Fr2PI3Br2 (Cm)

This crystal was modelled from Fr2PBr5 (I4mm; itself a constructed crystal) by replacing 60% of the Br by I in an ordered pattern.

Method
We optimised the atoms and lattice with plane-wave HSE06, keeping the symmetry. For comparison we relaxed it with r2SCAN and the machine-learned potential PET-MAD-S 1.6.

Computing times, on virtual CPUs of a shared AMD EPYC server
Method | k-points | One run
HSE06 | 4×4×4 | 2.2 min on 6 CPUs
r2SCAN | 4×4×4 | 2.4 min on 1 CPU
r2SCAN+D3(BJ)-ATM | 4×4×4 | 76 s on 1 CPU
PBE0 | 2×2×2 | 82 s on 1 CPU
PET-MAD-S 1.6 | n/a | under 1 s on 1 CPU
One run is the wall time to compute the 8-atom cell from scratch, at fixed geometry with those k-points, plus any analysis of its bands, orbitals and charges, which differs between methods. Semilocal runs correct the energies, forces and stresses of PBE0 for a coarse k-mesh, and a single run's time leaves them out.

Spin-orbit coupling is left out of the properties listed below, though the crystal holds I. The formation energy's elemental references include the Br2 molecule, the I2 molecule and orthorhombic P.

Structure
data_Fr2PI3Br2
_symmetry_space_group_name_H-M 'Cm'
_symmetry_Int_Tables_number 8
_cell_length_a 10.551
_cell_length_b 11.972
_cell_length_c 8.087
_cell_angle_alpha 90
_cell_angle_beta 130.32
_cell_angle_gamma 90
loop_
_atom_site_label
_atom_site_fract_x
_atom_site_fract_y
_atom_site_fract_z
P1 0.7768 0 0.0106
Br1 0.9884 0 0.007
I1 0.2536 0.2668 0.0065
I2 0.5251 0 0.5465
Br2 0.9606 0 0.4175
Fr1 0.252 0.2498 0.5027

Properties
Band gap (eV): HSE06 gives 2.83, r2SCAN gives 2.24
Formation energy (eV/atom): HSE06 gives −1.021, r2SCAN gives −1.149, PET-MAD-S 1.6 gives −1.174
Volume per atom (Å³): HSE06 gives 48.68, r2SCAN gives 47.31, PET-MAD-S 1.6 gives 44.84
Bulk modulus (GPa): PET-MAD-S 1.6 gives 12
Shear modulus (GPa): PET-MAD-S 1.6 gives 6

In HSE06 the gap is indirect.

Stability
At 0 K, HSE06 finds no imaginary vibration at the zone centre, though PBEsol in a DFT program finds a vibration that is very soft or unstable. Its HSE06 energy of mixing from Fr2PBr5 and Fr2PI5 in the I4mm structure is +4 meV/atom.